Relaxed surfaces of RbBi4Mo8W18 (P4/mmm)

Miller indices refer to the conventional cell with roughly a = 4.5 Å, c = 28.9 Å. A slab's termination, or an adsorbate's site, needn't be the most stable one. Unless it was free, the lattice is the bulk crystal's, which may come from another functional.

A (001) slab (8 Bi, 16 Mo, 2 Rb and 36 W atoms), relaxed in r2SCAN:
62
Lattice="6.3812 0 0 0 6.3812 0 0 0 44.7557" pbc="T T F"
Rb 0 0 8.134
Bi 1.601 1.601 11.083
Bi 4.78 1.601 11.083
Bi 1.601 4.78 11.083
Bi 4.78 4.78 11.083
Mo 3.191 3.191 13.049
Mo 0 0 13.052
Mo 3.191 0 13.056
Mo 0 3.191 13.056
Mo 1.595 1.595 14.493
Mo 4.786 1.595 14.493
Mo 1.595 4.786 14.493
Mo 4.786 4.786 14.493
W 0 0 16.094
W 3.191 0 16.094
W 0 3.191 16.094
W 3.191 3.191 16.093
W 1.595 1.595 17.635
W 4.786 1.595 17.635
W 1.595 4.786 17.635
W 4.786 4.786 17.635
W 0 0 19.232
W 3.191 0 19.232
W 0 3.191 19.232
W 3.191 3.191 19.231
W 1.595 1.595 20.797
W 4.786 1.595 20.797
W 1.595 4.786 20.797
W 4.786 4.786 20.797
W 0 0 22.378
W 3.191 0 22.378
W 0 3.191 22.378
W 3.191 3.191 22.378
W 1.595 1.595 23.958
W 4.786 1.595 23.958
W 1.595 4.786 23.958
W 4.786 4.786 23.958
W 0 0 25.524
W 3.191 0 25.524
W 0 3.191 25.524
W 3.191 3.191 25.524
W 1.595 1.595 27.121
W 4.786 1.595 27.121
W 1.595 4.786 27.121
W 4.786 4.786 27.121
W 0 0 28.663
W 3.191 0 28.662
W 0 3.191 28.662
W 3.191 3.191 28.661
Mo 1.596 1.596 30.262
Mo 4.785 1.596 30.262
Mo 1.596 4.785 30.262
Mo 4.785 4.785 30.262
Mo 0 0 31.707
Mo 3.191 0 31.7
Mo 0 3.191 31.7
Mo 3.191 3.191 31.704
Bi 1.59 1.59 33.672
Bi 4.791 1.59 33.672
Bi 1.59 4.791 33.672
Bi 4.791 4.791 33.672
Rb 3.191 3.191 36.622

A (100) slab (12 Bi, 24 Mo, 3 Rb and 54 W atoms), relaxed in r2SCAN with the first 31 atoms held:
93
Lattice="4.5122 0 0 0 28.8557 0 0 0 27.1805" pbc="T T F"
Bi 0 3.132 12.462
Mo 2.256 5.102 12.462
Mo 0 6.541 12.462
W 2.256 8.14 12.462
W 0 9.682 12.462
W 2.256 11.28 12.462
W 0 12.846 12.462
W 2.256 14.428 12.462
W 0 16.009 12.462
W 2.256 17.576 12.462
W 0 19.173 12.462
W 2.256 20.715 12.462
Mo 0 22.315 12.462
Mo 2.256 23.754 12.462
Bi 0 25.724 12.462
Rb 0 0 14.718
Bi 2.256 3.132 14.718
Mo 0 5.089 14.718
Mo 2.256 6.541 14.718
W 0 8.139 14.718
W 2.256 9.682 14.718
W 0 11.279 14.718
W 2.256 12.846 14.718
W 0 14.428 14.718
W 2.256 16.009 14.718
W 0 17.576 14.718
W 2.256 19.173 14.718
W 0 20.716 14.718
Mo 2.256 22.315 14.718
Mo 0 23.767 14.718
Bi 2.256 25.724 14.718
Bi 0 4.012 7.052
Bi 0 24.844 7.052
Mo 2.256 5.413 7.976
Mo 0 6.789 7.986
W 2.256 11.35 8.049
W 2.256 17.505 8.049
Mo 0 22.067 7.986
Mo 2.256 23.442 7.976
W 2.256 8.285 8.067
W 0 9.795 8.061
W 0 12.881 8.058
W 2.256 14.428 8.052
W 0 15.975 8.058
W 0 19.061 8.061
W 2.256 20.571 8.067
Rb 0 0 9.305
Bi 2.256 3.228 9.909
Bi 2.256 25.628 9.909
Mo 0 5.133 10.079
Mo 0 23.723 10.079
Mo 2.256 6.603 10.205
W 0 8.194 10.227
W 2.256 9.736 10.24
W 0 11.307 10.219
W 2.256 12.867 10.228
W 0 14.428 10.218
W 2.256 15.989 10.228
W 0 17.548 10.219
W 2.256 19.12 10.24
W 0 20.662 10.227
Mo 2.256 22.253 10.205
W 0 9.73 16.943
W 0 19.126 16.943
Mo 0 6.596 16.973
W 2.256 8.183 16.956
W 2.256 11.303 16.962
W 0 12.865 16.953
W 2.256 14.428 16.963
W 0 15.991 16.953
W 2.256 17.553 16.962
W 2.256 20.673 16.956
Mo 0 22.259 16.973
Mo 2.256 5.124 17.114
Mo 2.256 23.731 17.114
Bi 0 3.194 17.261
Bi 0 25.662 17.261
W 0 8.271 19.112
W 2.256 9.781 19.12
W 0 11.344 19.131
W 2.256 12.877 19.121
W 0 14.428 19.127
W 2.256 15.979 19.121
W 0 17.512 19.131
W 2.256 19.075 19.12
W 0 20.585 19.112
Mo 0 5.387 19.181
Mo 2.256 6.761 19.202
Mo 2.256 22.094 19.202
Mo 0 23.469 19.181
Rb 0 0 19.695
Bi 2.256 3.921 20.074
Bi 2.256 24.934 20.074

A (001) slab (4 Bi, 8 Mo, 1 Rb and 18 W atoms), relaxed in r2SCAN with the first 22 atoms held:
31
Lattice="4.5122 0 0 0 4.5122 0 0 0 41.6237" pbc="T T F"
W 0 0 12.957
W 2.256 2.256 12.958
W 2.256 0 14.5
W 0 2.256 14.5
W 0 0 16.097
W 2.256 2.256 16.098
W 2.256 0 17.665
W 0 2.256 17.665
W 0 0 19.246
W 2.256 2.256 19.246
W 2.256 0 20.827
W 0 2.256 20.827
W 0 0 22.395
W 2.256 2.256 22.394
W 2.256 0 23.991
W 0 2.256 23.991
W 0 0 25.534
W 2.256 2.256 25.533
Mo 2.256 0 27.133
Mo 0 2.256 27.133
Mo 0 0 28.585
Mo 2.256 2.256 28.572
Bi 2.256 0 7.912
Bi 0 2.256 7.912
Mo 0 0 9.932
Mo 2.256 2.256 9.932
Mo 2.256 0 11.351
Mo 0 2.256 11.351
Bi 2.256 0 30.55
Bi 0 2.256 30.55
Rb 0 0 33.722

A (101) slab (12 Bi, 24 Mo, 3 Rb and 54 W atoms), relaxed in r2SCAN with the first 43 atoms held:
93
Lattice="4.5122 0 0 0 29.2063 0 0 0 30.5353" pbc="T T F"
Bi 0 2.049 12.408
W 0 16.668 12.411
Mo 2.256 3.995 12.712
W 2.256 18.246 12.657
Mo 0 5.417 12.935
W 0 19.771 12.896
Mo 2.256 21.35 13.143
W 2.256 6.997 13.182
W 0 8.521 13.42
Mo 0 22.785 13.367
W 2.256 10.098 13.667
Bi 2.256 24.718 13.669
W 0 11.647 13.909
W 2.256 13.209 14.153
Rb 0 27.812 14.153
W 0 14.771 14.397
Bi 2.256 1.7 14.637
W 2.256 16.319 14.64
Mo 0 3.633 14.939
W 0 17.897 14.886
W 2.256 19.421 15.125
Mo 2.256 5.068 15.164
W 0 6.647 15.411
Mo 0 21.001 15.372
W 2.256 8.172 15.649
Mo 2.256 22.423 15.594
W 0 9.75 15.896
Bi 0 24.369 15.898
W 2.256 11.298 16.138
W 0 12.86 16.382
W 2.256 14.423 16.626
Bi 0 1.352 16.866
W 0 15.971 16.869
W 2.256 17.549 17.115
Mo 2.256 3.298 17.17
Mo 0 4.719 17.393
W 0 19.073 17.354
W 2.256 6.3 17.64
Mo 2.256 20.653 17.601
Mo 0 22.088 17.825
W 0 7.823 17.878
W 2.256 9.401 18.125
Bi 2.256 24.021 18.127
Bi 0 3.784 7.188
Mo 2.256 5.024 8.321
Mo 0 6.376 8.552
W 2.256 7.839 8.861
W 0 9.331 9.091
W 2.256 10.87 9.321
Rb 0 28.853 9.319
W 0 12.384 9.569
W 2.256 13.918 9.801
Bi 2.256 2.574 9.892
W 0 15.456 10.046
W 2.256 16.98 10.27
Mo 0 4.398 10.362
W 0 18.536 10.519
Bi 0 24.504 10.615
Mo 2.256 5.836 10.717
W 2.256 20.045 10.765
Mo 0 21.558 10.95
W 0 7.405 10.983
W 2.256 8.927 11.235
Mo 2.256 22.939 11.226
W 0 10.485 11.458
W 2.256 12.028 11.707
W 0 13.576 11.937
W 2.256 15.123 12.187
W 0 10.946 18.348
W 2.256 12.493 18.599
W 0 14.042 18.828
W 2.256 15.583 19.078
Mo 0 3.133 19.304
W 0 17.143 19.298
Rb 0 27.535 19.365
W 2.256 18.661 19.549
Mo 2.256 4.513 19.59
W 0 6.026 19.772
Mo 0 20.24 19.819
Bi 2.256 1.568 19.909
W 2.256 7.532 20.016
Mo 2.256 21.66 20.157
W 0 9.09 20.265
W 2.256 10.612 20.489
Bi 0 23.512 20.645
W 0 12.152 20.734
W 2.256 13.684 20.966
W 0 15.199 21.213
W 2.256 16.737 21.443
W 0 18.235 21.669
Mo 2.256 19.696 21.972
Mo 0 21.055 22.218
Bi 2.256 22.249 23.37

A (101) slab (20 Bi, 40 Mo, 5 Rb and 90 W atoms), relaxed in r2SCAN with the first 43 atoms held:
155
Lattice="4.5122 0 0 0 29.2063 0 0 0 39.4513" pbc="T T F"
Bi 0 1.352 16.866
W 0 15.971 16.869
W 2.256 17.549 17.115
Mo 2.256 3.298 17.17
Mo 0 4.719 17.393
W 0 19.073 17.354
W 2.256 6.3 17.64
Mo 2.256 20.653 17.601
Mo 0 22.088 17.825
W 0 7.823 17.878
W 2.256 9.401 18.125
Bi 2.256 24.021 18.127
W 0 10.95 18.367
W 2.256 12.512 18.611
Rb 0 27.115 18.611
W 0 14.074 18.855
Bi 2.256 1.003 19.095
W 2.256 15.622 19.098
W 0 17.2 19.344
Mo 0 2.936 19.397
Mo 2.256 4.371 19.622
W 2.256 18.724 19.583
Mo 0 20.304 19.83
W 0 5.95 19.869
W 2.256 7.475 20.107
Mo 2.256 21.726 20.052
W 0 9.052 20.354
Bi 0 23.672 20.356
W 2.256 10.601 20.596
W 0 12.163 20.84
W 2.256 13.726 21.084
Bi 0 0.654 21.324
W 0 15.274 21.327
Mo 2.256 2.601 21.628
W 2.256 16.852 21.573
W 0 18.376 21.812
Mo 0 4.022 21.851
W 2.256 5.603 22.098
Mo 2.256 19.956 22.059
W 0 7.126 22.336
Mo 0 21.39 22.283
W 2.256 8.704 22.583
Bi 2.256 23.324 22.585
Bi 0 3.966 7.033
Rb 0 0.347 8.179
Mo 2.256 5.152 8.228
Mo 0 6.492 8.498
W 2.256 7.921 8.865
W 0 9.388 9.123
W 2.256 10.898 9.366
W 0 12.39 9.615
Bi 2.256 2.681 9.74
W 2.256 13.899 9.847
W 0 15.41 10.085
Mo 0 4.484 10.239
W 2.256 16.911 10.306
Bi 0 24.262 10.28
W 0 18.431 10.543
Mo 2.256 5.889 10.665
W 2.256 19.913 10.76
Mo 0 21.394 10.867
W 0 7.439 10.991
Mo 2.256 22.754 11.029
W 2.256 8.947 11.276
W 0 10.491 11.517
W 2.256 12.021 11.769
W 0 13.556 12.001
Bi 0 2.15 12.154
W 2.256 15.089 12.244
W 0 16.626 12.469
Mo 2.256 4.019 12.585
W 2.256 18.171 12.718
Mo 0 5.425 12.881
W 0 19.696 12.92
Mo 2.256 21.276 13.106
W 2.256 7.002 13.199
Mo 0 22.739 13.165
Bi 2.256 24.647 13.216
W 0 8.524 13.471
W 2.256 10.102 13.729
Rb 0 27.738 13.654
W 0 11.646 13.98
W 2.256 13.201 14.219
Bi 2.256 1.724 14.523
W 0 14.755 14.458
W 2.256 16.302 14.688
Mo 0 3.633 14.876
W 0 17.885 14.927
Mo 2.256 5.042 15.126
W 2.256 19.414 15.15
Mo 0 21.016 15.35
W 0 6.626 15.407
Mo 2.256 22.44 15.52
W 2.256 8.153 15.663
Bi 0 24.353 15.71
W 0 9.737 15.92
W 2.256 11.289 16.17
W 0 12.855 16.415
W 2.256 14.418 16.655
W 0 10.257 22.797
W 2.256 11.821 23.037
W 0 13.386 23.281
Rb 0 26.445 23.377
W 2.256 14.939 23.532
Bi 2.256 0.339 23.733
W 0 16.524 23.787
Mo 0 2.231 23.925
W 2.256 18.052 24.041
Mo 2.256 3.662 24.102
W 0 5.261 24.303
Mo 0 19.64 24.324
W 2.256 6.79 24.526
Mo 2.256 21.041 24.571
W 0 8.372 24.765
W 2.256 9.918 24.994
Bi 0 22.954 24.963
W 0 11.474 25.233
W 2.256 13.03 25.471
W 0 14.575 25.721
W 2.256 16.155 25.978
Bi 0 0.007 26.198
W 0 17.678 26.247
Mo 2.256 1.935 26.299
Mo 0 3.4 26.343
W 2.256 4.973 26.533
Mo 2.256 19.258 26.566
W 0 6.501 26.736
Mo 0 20.669 26.866
W 2.256 8.046 26.984
W 0 9.585 27.21
Bi 2.256 22.565 27.343
W 2.256 11.119 27.452
W 0 12.657 27.682
W 2.256 14.186 27.933
W 0 15.734 28.17
Mo 0 1.904 28.39
W 2.256 17.238 28.453
Mo 2.256 3.259 28.591
Rb 0 26.227 28.637
W 0 4.751 28.688
Mo 0 18.802 28.78
W 2.256 6.233 28.908
Bi 2.256 0.354 29.112
W 0 7.759 29.144
Mo 2.256 20.199 29.173
W 2.256 9.262 29.367
W 0 10.778 29.604
W 2.256 12.289 29.834
Bi 0 22.045 29.775
W 0 13.785 30.082
W 2.256 15.297 30.324
W 0 16.771 30.578
Mo 2.256 18.208 30.931
Mo 0 19.548 31.224
Bi 2.256 20.695 32.428

A (201) slab (20 Bi, 40 Mo, 5 Rb and 90 W atoms), relaxed in r2SCAN with the first 56 atoms held:
155
Lattice="4.5122 0 0 0 57.8874 0 0 0 26.902" pbc="T T F"
W 0 18.939 11.45
W 2.256 47.883 11.45
W 2.256 20.476 11.57
W 0 49.421 11.57
Mo 0 22.071 11.694
Mo 2.256 51.015 11.694
Mo 2.256 23.506 11.807
Mo 0 52.463 11.808
Bi 0 25.47 11.96
Bi 2.256 54.413 11.96
Rb 0 57.536 12.204
Bi 2.256 2.771 12.448
Bi 0 31.714 12.448
Mo 0 4.721 12.601
Mo 2.256 33.678 12.602
Mo 2.256 6.169 12.714
Mo 0 35.113 12.714
W 0 7.763 12.839
W 2.256 36.708 12.839
W 2.256 9.301 12.959
W 0 38.245 12.959
W 0 10.893 13.084
W 2.256 39.837 13.084
W 2.256 12.456 13.206
W 0 41.399 13.206
W 0 14.032 13.329
W 2.256 42.976 13.329
W 2.256 15.609 13.452
W 0 44.552 13.452
W 0 17.171 13.574
W 2.256 46.115 13.574
W 2.256 18.763 13.699
W 0 47.707 13.699
W 0 20.302 13.819
W 2.256 49.244 13.819
Mo 2.256 21.895 13.944
Mo 0 50.839 13.944
Mo 0 23.343 14.057
Mo 2.256 52.274 14.056
Bi 2.256 25.294 14.209
Bi 0 54.237 14.209
Rb 0 28.416 14.454
Bi 0 2.595 14.698
Bi 2.256 31.539 14.698
Mo 2.256 4.559 14.851
Mo 0 33.489 14.85
Mo 0 5.993 14.963
Mo 2.256 34.937 14.963
W 2.256 7.588 15.088
W 0 36.531 15.088
W 0 9.125 15.208
W 2.256 38.069 15.208
W 2.256 10.718 15.333
W 0 39.661 15.333
W 0 12.28 15.455
W 2.256 41.224 15.455
Bi 2.256 4.145 7.074
Bi 0 33.034 7.113
Mo 0 5.411 8.139
Mo 2.256 34.334 8.16
Mo 2.256 6.784 8.281
Mo 0 35.708 8.277
W 0 8.27 8.473
W 2.256 37.2 8.472
W 2.256 9.778 8.584
W 0 38.708 8.586
W 0 11.334 8.686
W 2.256 40.269 8.686
W 2.256 12.863 8.823
W 0 41.8 8.822
W 0 14.409 8.925
W 2.256 43.35 8.924
Bi 0 53.917 8.906
Bi 2.256 25.038 8.952
W 2.256 15.963 9.061
W 0 44.901 9.061
W 0 17.497 9.157
W 2.256 46.437 9.159
W 2.256 19.075 9.297
W 0 48.007 9.295
W 0 20.595 9.425
Rb 0 28.392 9.368
W 2.256 49.529 9.42
Mo 2.256 22.127 9.488
Mo 0 51.05 9.496
Mo 0 23.52 9.668
Mo 2.256 52.453 9.656
Bi 0 3.088 9.884
Bi 2.256 31.993 9.905
Mo 2.256 4.988 10.243
Mo 0 33.911 10.233
Mo 0 6.41 10.472
Mo 2.256 35.355 10.473
W 2.256 8.016 10.619
W 0 36.951 10.618
W 0 9.54 10.757
W 2.256 38.48 10.755
W 2.256 11.118 10.854
W 0 40.058 10.854
W 0 12.666 10.984
W 2.256 41.607 10.983
W 2.256 14.231 11.093
W 0 43.171 11.092
W 0 15.793 11.222
W 2.256 44.734 11.222
W 2.256 17.353 11.329
W 0 46.294 11.331
W 2.256 13.838 15.57
W 0 42.782 15.57
W 0 15.4 15.677
W 2.256 44.346 15.677
W 2.256 16.95 15.805
W 0 45.895 15.804
W 0 18.527 15.903
W 2.256 47.473 15.903
W 2.256 20.061 16.04
W 0 49.001 16.04
Mo 0 21.646 16.187
Mo 2.256 50.597 16.185
Mo 0 52.04 16.427
Mo 2.256 23.078 16.485
Bi 0 24.982 16.695
Bi 2.256 53.96 16.752
Mo 0 4.548 16.992
Mo 2.256 33.497 17.001
Mo 2.256 5.941 17.172
W 0 7.469 17.235
Mo 0 34.896 17.166
W 2.256 36.419 17.237
Rb 0 57.553 17.28
W 2.256 8.991 17.362
W 0 37.941 17.363
W 0 10.566 17.504
W 2.256 39.512 17.506
W 2.256 12.102 17.606
W 0 41.05 17.607
Bi 2.256 3.027 17.703
W 0 13.657 17.742
Bi 0 32.011 17.739
W 2.256 42.605 17.742
W 2.256 15.205 17.84
W 0 44.153 17.839
W 0 16.734 17.976
W 2.256 45.684 17.973
W 2.256 18.292 18.072
W 0 47.245 18.073
W 0 19.791 18.186
W 2.256 48.753 18.186
Mo 2.256 21.281 18.405
Mo 0 50.244 18.382
Mo 0 22.654 18.492
Mo 2.256 51.618 18.499
Bi 0 52.919 19.544
Bi 2.256 23.952 19.585
Rb 0 26.838 19.79

A (201) slab (20 Bi, 40 Mo, 5 Rb and 90 W atoms), relaxed in r2SCAN with the first 63 atoms held:
155
Lattice="4.5122 0 0 0 57.8874 0 0 0 28.9071" pbc="T T F"
Rb 0 28.416 12.204
Bi 0 2.595 12.448
Bi 2.256 31.539 12.448
Mo 2.256 4.559 12.602
Mo 0 33.489 12.601
Mo 0 5.993 12.714
Mo 2.256 34.937 12.714
W 2.256 7.588 12.839
W 0 36.531 12.839
W 0 9.125 12.959
W 2.256 38.069 12.959
W 2.256 10.718 13.084
W 0 39.661 13.084
W 0 12.28 13.206
W 2.256 41.224 13.206
W 2.256 13.856 13.329
W 0 42.8 13.329
W 0 15.433 13.452
W 2.256 44.377 13.452
W 2.256 16.995 13.574
W 0 45.939 13.574
W 0 18.587 13.699
W 2.256 47.531 13.699
W 2.256 20.125 13.819
W 0 49.069 13.819
Mo 0 21.719 13.944
Mo 2.256 50.663 13.944
Mo 2.256 23.154 14.056
Mo 0 52.111 14.057
Bi 0 25.118 14.209
Bi 2.256 54.062 14.209
Rb 0 57.184 14.454
Bi 2.256 2.419 14.698
Bi 0 31.363 14.698
Mo 0 4.37 14.85
Mo 2.256 33.327 14.851
Mo 2.256 5.817 14.963
Mo 0 34.761 14.963
W 0 7.411 15.088
W 2.256 36.356 15.088
W 2.256 8.95 15.208
W 0 37.893 15.208
W 0 10.541 15.333
W 2.256 39.486 15.333
W 2.256 12.104 15.455
W 0 41.048 15.455
W 0 13.681 15.578
W 2.256 42.624 15.578
W 2.256 15.257 15.701
W 0 44.201 15.701
W 0 16.82 15.824
W 2.256 45.763 15.824
W 2.256 18.411 15.948
W 0 47.355 15.948
W 0 19.95 16.068
W 2.256 48.892 16.068
Mo 2.256 21.544 16.193
Mo 0 50.487 16.193
Mo 0 22.991 16.306
Mo 2.256 51.922 16.305
Bi 2.256 24.942 16.459
Bi 0 53.886 16.459
Rb 0 28.064 16.703
Bi 0 3.909 7.108
Mo 2.256 5.234 8.143
Mo 0 6.6 8.267
W 2.256 8.081 8.465
W 0 9.584 8.579
W 2.256 11.134 8.689
Bi 0 24.63 8.708
W 0 12.658 8.818
W 2.256 14.2 8.932
W 0 15.739 9.059
W 2.256 17.265 9.168
W 0 18.814 9.303
W 2.256 20.32 9.427
Mo 0 21.814 9.466
Mo 2.256 23.189 9.548
Bi 0 32.503 9.523
Rb 0 57.849 9.545
Bi 2.256 2.917 9.899
Mo 0 4.773 10.223
Mo 2.256 6.232 10.467
Mo 2.256 33.852 10.469
Mo 0 35.264 10.54
W 0 7.816 10.614
W 2.256 9.352 10.748
W 2.256 36.773 10.689
W 0 38.299 10.806
W 0 10.92 10.851
W 2.256 39.86 10.921
W 2.256 12.474 10.98
W 0 14.031 11.092
W 0 41.405 11.055
W 2.256 15.587 11.223
W 2.256 42.97 11.177
Bi 0 53.615 11.193
W 0 17.141 11.336
W 0 44.537 11.301
W 2.256 46.084 11.408
W 2.256 18.707 11.481
W 0 47.649 11.537
W 0 20.243 11.589
Bi 2.256 25.212 11.638
Mo 2.256 21.835 11.688
Mo 0 23.306 11.684
W 2.256 49.173 11.662
Mo 0 50.693 11.74
Mo 2.256 52.094 11.903
Mo 0 33.326 17.001
Mo 2.256 4.218 17.237
Mo 0 5.694 17.215
Mo 2.256 34.728 17.169
W 0 36.249 17.245
Bi 0 2.277 17.259
W 2.256 7.281 17.32
W 0 8.822 17.428
W 2.256 37.775 17.369
W 0 39.34 17.498
W 2.256 10.388 17.571
W 2.256 40.889 17.605
W 0 11.945 17.684
Bi 2.256 31.799 17.688
W 0 42.455 17.73
W 2.256 13.5 17.816
W 0 15.059 17.927
W 2.256 44.023 17.85
W 0 45.569 17.986
W 2.256 16.612 18.057
W 2.256 47.135 18.101
W 0 18.183 18.156
W 0 48.66 18.215
W 2.256 19.714 18.29
Mo 0 21.31 18.44
Mo 2.256 50.174 18.378
Mo 0 51.582 18.426
Mo 2.256 22.746 18.668
Bi 0 24.626 19.025
Mo 0 4.323 19.331
Mo 2.256 5.694 19.447
Bi 2.256 52.986 19.358
Rb 0 56.201 19.439
W 0 7.2 19.478
W 2.256 8.704 19.602
W 0 10.258 19.736
W 2.256 11.785 19.847
W 0 13.33 19.974
Bi 2.256 2.821 20.126
W 2.256 14.87 20.088
W 0 16.396 20.216
W 2.256 17.946 20.326
W 0 19.453 20.437
Mo 2.256 20.932 20.629
Mo 0 22.304 20.773
Bi 2.256 23.581 21.833

A (113) slab (16 Bi, 32 Mo, 4 Rb and 72 W atoms), relaxed in r2SCAN with the first 52 atoms held:
124
Lattice="6.3812 0 0 3.1906 30.4018 0 0 0 28.0133" pbc="T T F"
W 3.191 4.712 12.047
W 6.381 4.713 12.047
W 1.595 9.682 12.015
W 4.786 9.682 12.015
W 3.191 14.673 11.99
W 6.381 14.674 11.99
Mo 4.786 19.673 11.967
Mo 7.976 19.673 11.967
Bi 4.786 29.859 11.985
Bi 7.976 29.859 11.985
Rb 3.191 26.384 12.513
W 3.191 7.692 13.035
W 6.381 7.692 13.036
W 1.595 12.684 13.01
W 4.786 12.684 13.01
W 3.191 17.653 12.978
W 6.381 17.654 12.978
Bi 4.786 22.909 13.041
Bi 7.976 22.909 13.041
Mo 1.595 2.692 13.058
Mo 4.786 2.692 13.058
Mo 3.191 20.537 13.935
Mo 6.381 20.549 13.939
W 1.595 5.674 14.047
W 4.786 5.674 14.047
W 3.191 10.68 14.027
W 6.381 10.68 14.027
W 4.786 15.687 14.007
W 7.976 15.687 14.007
Mo 3.191 0.824 14.119
Mo 6.381 0.812 14.115
W 1.595 8.677 15.043
W 4.786 8.677 15.043
W 3.191 13.669 15.018
W 6.381 13.669 15.018
Mo 4.786 18.669 14.996
Mo 7.976 18.669 14.996
Bi 4.786 28.854 15.013
Bi 7.976 28.854 15.013
W 3.191 3.708 15.076
W 6.381 3.707 15.075
Rb 6.381 25.379 15.541
W 1.595 11.679 16.039
W 4.786 11.679 16.039
W 3.191 16.649 16.007
W 6.381 16.648 16.006
Mo 1.595 1.688 16.086
Mo 4.786 1.688 16.086
W 3.191 6.688 16.064
W 6.381 6.687 16.064
Bi 4.786 21.904 16.069
Bi 7.976 21.904 16.069
Mo 3.145 3.405 8.107
Mo 6.427 3.409 8.106
W 1.596 7.698 8.189
W 4.785 7.695 8.186
W 3.171 12.593 8.197
W 6.4 12.594 8.198
W 4.786 17.533 8.198
Bi 4.789 0.982 8.599
Bi 1.591 0.923 8.652
Bi 4.787 23.237 8.912
W 3.19 5.831 9.02
W 6.381 5.833 9.017
W 1.595 10.717 9.018
W 4.786 10.727 9.015
Mo 4.79 20.437 9.04
Rb 6.513 27.687 9.028
W 3.247 15.64 9.071
W 6.325 15.639 9.071
Mo 7.979 20.61 9.104
Bi 7.973 23.762 9.619
W 3.178 18.588 9.934
W 6.395 18.585 9.932
Mo 4.786 3.758 10.043
W 3.192 8.717 10.013
W 6.38 8.716 10.013
W 1.595 13.688 9.963
W 4.786 13.685 9.977
Mo 1.596 3.751 10.06
Mo 3.187 21.51 10.802
Mo 6.379 21.502 10.794
Mo 3.201 1.789 11.047
Mo 6.37 1.798 11.048
W 3.184 11.675 11.033
W 6.388 11.674 11.033
W 4.786 16.661 11.033
W 7.977 16.67 10.977
W 1.595 6.699 11.068
W 4.786 6.703 11.068
W 4.786 14.642 16.99
W 1.595 14.658 16.97
Mo 3.2 19.57 17.005
Mo 6.371 19.56 17.003
W 1.596 4.681 17.062
W 4.787 4.686 17.061
W 3.185 9.662 17.069
W 6.387 9.662 17.069
Mo 3.214 30.273 17.244
Mo 6.356 30.265 17.241
Mo 4.786 17.607 18
Mo 7.976 17.584 17.995
W 3.216 2.766 18.099
W 6.361 2.767 18.101
W 1.595 7.622 18.064
W 4.786 7.631 18.062
W 3.181 12.643 18.074
W 6.391 12.642 18.075
Bi 7.977 28.042 18.432
Mo 4.788 0.833 18.939
W 3.193 5.755 18.887
W 6.379 5.755 18.888
W 4.785 10.619 18.856
W 1.597 10.779 18.89
W 6.377 15.549 18.95
W 3.194 15.551 18.949
Mo 1.598 0.961 18.966
Rb 3.114 24.027 19.023
Bi 4.776 28.529 19.123
Bi 7.971 20.358 19.437
Bi 4.788 20.342 19.459
W 1.595 13.671 19.844
Mo 3.166 17.869 19.955
Mo 6.406 17.862 19.958

A (112) slab (16 Bi, 32 Mo, 4 Rb and 72 W atoms), relaxed in r2SCAN with the first 48 atoms held:
124
Lattice="6.3812 0 0 0 29.5528 0 0 0 28.144" pbc="T T F"
Mo 1.595 5.353 11.801
Mo 4.786 5.353 11.801
W 0 13.399 11.947
W 3.191 13.399 11.947
Rb 0 28.175 11.947
Mo 1.595 21.444 12.092
Mo 4.786 21.444 12.092
W 1.595 8.421 12.48
W 4.786 8.421 12.48
W 0 16.473 12.627
W 3.191 16.473 12.627
Bi 1.595 24.772 12.828
Bi 4.786 24.772 12.828
Mo 0 3.591 13.045
Mo 3.191 3.604 13.048
W 1.595 11.51 13.163
W 4.786 11.51 13.163
W 0 19.538 13.304
W 3.191 19.539 13.305
W 0 6.569 13.704
W 3.191 6.571 13.704
W 1.595 14.598 13.846
W 4.786 14.598 13.846
Mo 0 22.505 13.96
Mo 3.191 22.518 13.963
Bi 1.595 1.336 14.181
Bi 4.786 1.336 14.181
W 0 9.635 14.382
W 3.191 9.636 14.382
W 1.595 17.688 14.529
W 4.786 17.688 14.529
Mo 1.595 4.664 14.917
Mo 4.786 4.664 14.917
W 0 12.71 15.062
W 3.191 12.71 15.062
Rb 3.191 27.486 15.062
Mo 1.595 20.755 15.207
Mo 4.786 20.755 15.207
W 1.595 7.732 15.595
W 4.786 7.732 15.595
W 0 15.784 15.742
W 3.191 15.784 15.742
Bi 1.595 24.083 15.943
Bi 4.786 24.083 15.943
Mo 0 2.915 16.164
Mo 3.191 2.902 16.161
W 1.595 10.821 16.278
W 4.786 10.821 16.278
Bi 1.587 3.709 7.367
Bi 4.795 3.709 7.367
Rb 3.191 0.328 7.859
W 0 10.937 8.371
W 3.191 10.938 8.371
W 1.595 18.948 8.517
W 4.786 18.948 8.517
Mo 1.59 6.193 8.83
Mo 4.792 6.193 8.83
Bi 1.596 24.885 8.939
Bi 4.785 24.885 8.939
W 0 14.114 9.022
W 3.191 14.113 9.022
Mo 1.598 21.986 9.105
Mo 4.784 21.986 9.105
W 1.596 9.193 9.399
W 4.785 9.193 9.399
W 0 17.159 9.532
W 3.191 17.159 9.531
Mo 3.191 4.447 9.777
Mo 0 4.454 9.782
W 1.595 12.236 10.02
W 4.786 12.236 10.02
W 0 20.178 10.199
W 3.191 20.175 10.198
W 0 7.321 10.611
W 3.191 7.316 10.608
W 1.595 15.284 10.721
W 4.786 15.284 10.721
Mo 0 23.161 10.74
Mo 3.191 23.154 10.732
Bi 1.596 2.134 10.862
Bi 4.785 2.134 10.862
W 0 10.333 11.293
W 3.191 10.332 11.293
W 1.595 18.348 11.45
W 4.786 18.348 11.45
W 0 18.831 16.382
W 3.191 18.83 16.382
W 0 5.938 16.81
W 3.191 5.937 16.809
W 1.596 13.908 16.927
W 4.786 13.908 16.927
Mo 3.191 21.842 17.113
Mo 0 21.854 17.113
W 0 8.977 17.529
W 3.191 8.978 17.532
W 1.595 16.964 17.609
W 4.786 16.964 17.609
Bi 1.593 0.975 17.902
Bi 4.788 0.975 17.902
Mo 1.596 4.105 17.99
Mo 4.785 4.105 17.99
W 0 12.022 18.199
W 3.191 12.02 18.201
Mo 1.595 19.98 18.262
Mo 4.787 19.98 18.262
W 1.596 7.085 18.678
W 4.785 7.085 18.678
Rb 0 26.326 18.744
W 0 15.066 18.838
W 3.191 15.065 18.835
W 1.587 10.169 19.206
W 4.794 10.169 19.206
W 0 18.065 19.441
W 3.191 18.067 19.443
Mo 0 2.901 19.549
Mo 3.191 2.899 19.549
Bi 1.601 22.869 19.457
Bi 4.78 22.869 19.457
W 0 5.342 19.831
W 3.191 5.34 19.83
W 1.597 13.336 19.853
W 4.784 13.336 19.853
Mo 0 20.433 20.164
Mo 3.191 20.429 20.165
